Relaxed structures: F-43m AlSb(111)A on R-3m SnSb2Te4(0001)

4 cells of AlSb(111)A on 4 of SnSb2Te4(0001), with [1-10] along [1-210]; the film is strained by −0.6% and −0.6% in the plane and +0.4% along its normal. The learned potential PET-MAD placed the film on the substrate, for up to three pairs of terminations. DFT then relaxed up to 6 Å on each side of the interface, with the rest of the substrate held and the rest of the film rigid, and the same atoms of each slab alone.

The interface (28 Al, 44 Sb, 8 Sn and 32 Te atoms), relaxed in r2SCAN+rVV10:
112
Lattice="8.6659 0 0 -4.3329 7.5049 0 0 0 64" pbc="T T F"
Te 2.168 1.255 6.598
Te 6.501 1.255 6.598
Te 0.002 5.007 6.598
Te 4.335 5.007 6.598
Sb 0.004 0.007 8.264
Sb 4.337 0.007 8.264
Sb -2.162 3.759 8.264
Sb 2.171 3.759 8.264
Te -0.002 2.504 10.247
Te 4.331 2.504 10.247
Te -2.168 6.256 10.247
Te 2.165 6.256 10.247
Sn 2.167 1.251 12.12
Sn 6.499 1.251 12.12
Sn 0 5.003 12.12
Sn 4.333 5.003 12.12
Te 0 0 14.001
Te 4.333 0 14.001
Te -2.167 3.752 14.001
Te 2.166 3.752 14.001
Sb 0 2.502 15.976
Sb 4.333 2.502 15.976
Sb -2.167 6.254 15.976
Sb 2.167 6.254 15.976
Te 2.167 1.251 17.634
Te 6.499 1.251 17.634
Te 0 5.003 17.634
Te 4.333 5.003 17.634
Te 0 0 20.71
Te 4.333 0 20.71
Te -2.167 3.752 20.71
Te 2.166 3.752 20.71
Sb 0 2.502 22.368
Sb 4.333 2.502 22.368
Sb -2.167 6.254 22.368
Sb 2.167 6.254 22.368
Te 2.167 1.251 24.343
Te 6.499 1.251 24.343
Te 0 5.003 24.343
Te 4.333 5.003 24.343
Sn 0 0 26.223
Sn 4.333 0 26.223
Sn -2.167 3.752 26.223
Sn 2.166 3.752 26.223
Te 0.009 2.494 28.126
Te 4.34 2.496 28.08
Te -2.162 6.249 28.134
Te 2.175 6.247 28.125
Sb 2.066 1.218 30.08
Sb 6.543 1.225 30.074
Sb -0.032 5.021 30.061
Sb 4.31 5.104 30.078
Te 2.174 3.745 31.714
Te 6.501 3.745 31.719
Te 0.004 7.502 31.72
Te 8.651 0.005 31.876
Al 2.078 3.79 34.526
Al -1.999 3.828 34.555
Al 0.007 7.301 34.555
Sb 0.03 2.174 34.86
Sb -2.463 6.412 34.853
Sb 2.454 6.371 34.861
Sb 4.373 2.465 34.962
Al 0.014 2.477 37.536
Al -2.166 6.237 37.527
Al 2.18 6.23 37.536
Al 4.348 2.477 37.652
Sb 2.165 1.221 38.491
Sb 6.529 1.217 38.492
Sb 0.004 4.984 38.459
Sb 4.344 4.995 38.491
Al 2.186 1.224 41.15
Al 6.519 1.224 41.15
Al 0.02 4.976 41.15
Al 4.352 4.976 41.15
Sb -2.147 3.725 42.054
Sb 2.186 3.725 42.054
Sb -4.313 7.478 42.054
Sb 0.02 7.478 42.054
Al -2.147 3.725 44.723
Al 2.186 3.725 44.723
Al -4.313 7.478 44.723
Al 0.02 7.478 44.723
Sb 0.019 2.475 45.627
Sb 4.352 2.475 45.627
Sb -2.147 6.227 45.627
Sb 2.186 6.227 45.627
Al 0.02 2.475 48.296
Al 4.353 2.475 48.296
Al -2.147 6.227 48.296
Al 2.186 6.227 48.296
Sb 2.186 1.224 49.2
Sb 6.519 1.224 49.2
Sb 0.019 4.976 49.2
Sb 4.352 4.976 49.2
Al 2.186 1.224 51.869
Al 6.519 1.224 51.869
Al 0.02 4.976 51.869
Al 4.352 4.976 51.869
Sb -2.146 3.734 52.708
Sb -4.306 7.473 52.71
Sb 0.013 7.473 52.714
Sb 2.187 3.726 52.901
Al -2.146 3.913 55.354
Al -4.154 7.39 55.357
Al -0.139 7.387 55.359
Al 2.19 3.735 55.674
Sb -0.065 2.43 56.245
Sb 4.441 2.424 56.248
Sb 2.189 6.334 56.251
Sb -2.148 6.229 56.625
Al 6.523 1.228 57.37

The strained slab of F-43m AlSb(111)A alone (28 Al and 28 Sb atoms), relaxed in r2SCAN+rVV10:
56
Lattice="8.6659 0 0 -4.3329 7.5049 0 0 0 35.84" pbc="T T F"
Sb -2.492 6.41 6.641
Sb 2.446 6.373 6.65
Sb 0.005 2.149 6.652
Sb 4.342 2.464 6.739
Al -1.999 3.836 6.69
Al 2.007 3.81 6.686
Al -0.015 7.269 6.689
Al -0.001 2.471 9.341
Al -2.177 6.233 9.331
Al 2.17 6.228 9.34
Al 4.334 2.474 9.459
Sb 2.151 1.217 10.31
Sb 6.516 1.214 10.31
Sb -0.004 4.979 10.287
Sb 4.332 4.992 10.31
Al 2.167 1.22 12.969
Al 6.5 1.22 12.969
Al 0.001 4.973 12.969
Al 4.333 4.973 12.969
Sb 2.167 3.722 13.872
Sb 6.5 3.722 13.872
Sb 0.001 7.474 13.872
Sb 4.333 7.474 13.872
Al 2.167 3.722 16.542
Al 6.5 3.722 16.542
Al 0.001 7.474 16.542
Al 4.333 7.474 16.542
Sb 0.001 2.471 17.445
Sb 4.333 2.471 17.445
Sb -2.166 6.223 17.445
Sb 2.167 6.223 17.445
Al 0.001 2.471 20.115
Al 4.333 2.471 20.115
Al -2.166 6.223 20.115
Al 2.167 6.223 20.115
Sb 2.167 1.22 21.018
Sb 6.5 1.22 21.018
Sb 0 4.973 21.018
Sb 4.333 4.973 21.018
Al 2.167 1.22 23.688
Al 6.5 1.22 23.688
Al 0.001 4.973 23.688
Al 4.333 4.973 23.688
Sb 6.5 3.731 24.527
Sb -0.006 7.469 24.532
Sb 4.341 7.469 24.529
Sb 2.168 3.722 24.72
Al -2.165 3.91 27.172
Al -4.173 7.386 27.176
Al -0.158 7.383 27.178
Al 2.171 3.732 27.492
Sb -0.084 2.427 28.064
Sb 4.422 2.421 28.066
Sb 2.17 6.33 28.069
Sb -2.167 6.225 28.444
Al 6.504 1.224 29.189

The interface (28 Al, 44 Sb, 8 Sn and 32 Te atoms), relaxed in r2SCAN+rVV10:
112
Lattice="8.6659 0 0 -4.3329 7.5049 0 0 0 64" pbc="T T F"
Te 2.168 1.255 6.694
Te 6.501 1.255 6.694
Te 0.002 5.007 6.694
Te 4.335 5.007 6.694
Sb 0.004 0.007 8.359
Sb 4.337 0.007 8.359
Sb -2.162 3.759 8.359
Sb 2.171 3.759 8.359
Te -0.002 2.504 10.342
Te 4.331 2.504 10.342
Te -2.168 6.256 10.342
Te 2.165 6.256 10.342
Sn 2.167 1.251 12.216
Sn 6.499 1.251 12.216
Sn 0 5.003 12.216
Sn 4.333 5.003 12.216
Te 0 0 14.096
Te 4.333 0 14.096
Te -2.167 3.752 14.096
Te 2.166 3.752 14.096
Sb 0 2.502 16.071
Sb 4.333 2.502 16.071
Sb -2.167 6.254 16.071
Sb 2.167 6.254 16.071
Te 2.167 1.251 17.729
Te 6.499 1.251 17.729
Te 0 5.003 17.729
Te 4.333 5.003 17.729
Te 0 0 20.805
Te 4.333 0 20.805
Te -2.167 3.752 20.805
Te 2.166 3.752 20.805
Sb 0 2.502 22.463
Sb 4.333 2.502 22.463
Sb -2.167 6.254 22.463
Sb 2.167 6.254 22.463
Te 2.167 1.251 24.438
Te 6.499 1.251 24.438
Te 0 5.003 24.438
Te 4.333 5.003 24.438
Sn 0 0 26.319
Sn 4.333 0 26.319
Sn -2.167 3.752 26.319
Sn 2.166 3.752 26.319
Te -0.1 2.495 28.202
Te 4.273 2.513 28.195
Te -2.115 6.23 28.155
Te 2.179 6.236 28.347
Sb 2.158 1.369 30.033
Sb -0.073 4.925 30.01
Sb 6.232 0.921 30.324
Sb 4.534 5.282 30.605
Te -0.319 7.48 31.91
Te 2.499 3.802 32
Te -2.081 3.796 32.055
Sb 3.023 6.899 32.516
Te 0.533 1.474 32.659
Al 5.113 0.271 34.567
Al -1.593 4.123 34.722
Al 2.829 4.107 34.716
Al 0.774 0.543 35.09
Sb 0.622 5.321 35.593
Sb 4.957 5.448 35.629
Sb 3.059 1.646 35.727
Sb 7.107 1.659 35.744
Al 0.618 5.412 38.304
Al 4.959 5.412 38.329
Al 2.818 1.665 38.373
Al 7.107 1.668 38.394
Sb 0.626 2.915 39.248
Sb 4.959 2.915 39.248
Sb -1.541 6.668 39.248
Sb 2.792 6.668 39.248
Al 0.626 2.915 41.917
Al 4.959 2.915 41.917
Al -1.541 6.668 41.917
Al 2.792 6.668 41.917
Sb 0.626 0.413 42.821
Sb 4.959 0.413 42.821
Sb -1.541 4.166 42.821
Sb 2.792 4.166 42.821
Al 0.626 0.413 45.49
Al 4.959 0.413 45.49
Al -1.541 4.166 45.49
Al 2.792 4.166 45.49
Sb 2.792 1.664 46.394
Sb 7.125 1.664 46.394
Sb 0.626 5.417 46.394
Sb 4.959 5.417 46.394
Al 2.792 1.664 49.063
Al 7.125 1.664 49.063
Al 0.626 5.417 49.063
Al 4.959 5.417 49.063
Sb 0.626 2.915 49.967
Sb 4.959 2.915 49.967
Sb -1.541 6.668 49.967
Sb 2.792 6.668 49.967
Al 0.62 2.908 52.645
Al 4.953 2.924 52.633
Al -1.555 6.679 52.646
Al 2.796 6.682 52.644
Sb 0.621 0.418 53.529
Sb 4.954 0.413 53.546
Sb -1.535 4.176 53.546
Sb 2.777 4.18 53.546
Al 4.958 1.07 56.139
Al -2.108 3.841 56.137
Al 3.348 3.847 56.138
Al 0.619 0.415 56.208
Sb 2.733 1.635 57.384
Sb 7.179 1.633 57.392
Sb 4.957 5.484 57.385

The strained slab of F-43m AlSb(111)A alone (28 Al and 28 Sb atoms), relaxed in r2SCAN+rVV10:
56
Lattice="8.6659 0 0 -4.3329 7.5049 0 0 0 38.4" pbc="T T F"
Sb 0.551 5.368 6.826
Al -1.227 4.334 8.761
Al 2.325 4.345 8.76
Al 0.558 7.426 8.76
Al 0.552 0.365 9.41
Sb 2.82 1.673 9.545
Sb 6.947 1.677 9.545
Sb 4.886 5.252 9.544
Sb 0.549 5.371 10.407
Al 2.733 1.639 12.336
Al 7.012 1.64 12.34
Al 4.873 5.346 12.336
Al 0.539 5.377 12.905
Sb 0.538 2.876 13.369
Sb 4.871 2.876 13.369
Sb -1.628 6.629 13.369
Sb 2.705 6.629 13.369
Al 0.538 2.876 16.039
Al 4.871 2.876 16.039
Al -1.628 6.629 16.039
Al 2.705 6.629 16.039
Sb 0.538 0.374 16.942
Sb 4.871 0.374 16.942
Sb -1.628 4.127 16.942
Sb 2.705 4.127 16.942
Al 0.538 0.374 19.612
Al 4.871 0.374 19.612
Al -1.628 4.127 19.612
Al 2.705 4.127 19.612
Sb 2.705 1.625 20.515
Sb 7.037 1.625 20.515
Sb 0.538 5.378 20.515
Sb 4.871 5.378 20.515
Al 2.705 1.625 23.185
Al 7.038 1.625 23.185
Al 0.538 5.378 23.185
Al 4.871 5.378 23.185
Sb 0.538 2.876 24.088
Sb 4.871 2.876 24.088
Sb -1.628 6.629 24.088
Sb 2.705 6.629 24.088
Al 0.533 2.869 26.767
Al 4.865 2.885 26.755
Al -1.643 6.64 26.767
Al 2.708 6.643 26.766
Sb 0.533 0.379 27.651
Sb 4.866 0.374 27.667
Sb -1.623 4.137 27.667
Sb 2.689 4.141 27.668
Al 0.531 0.376 30.329
Al 4.87 1.031 30.26
Al -2.196 3.802 30.259
Al 3.261 3.808 30.26
Sb 2.645 1.596 31.506
Sb 7.091 1.594 31.514
Sb 4.869 5.445 31.507
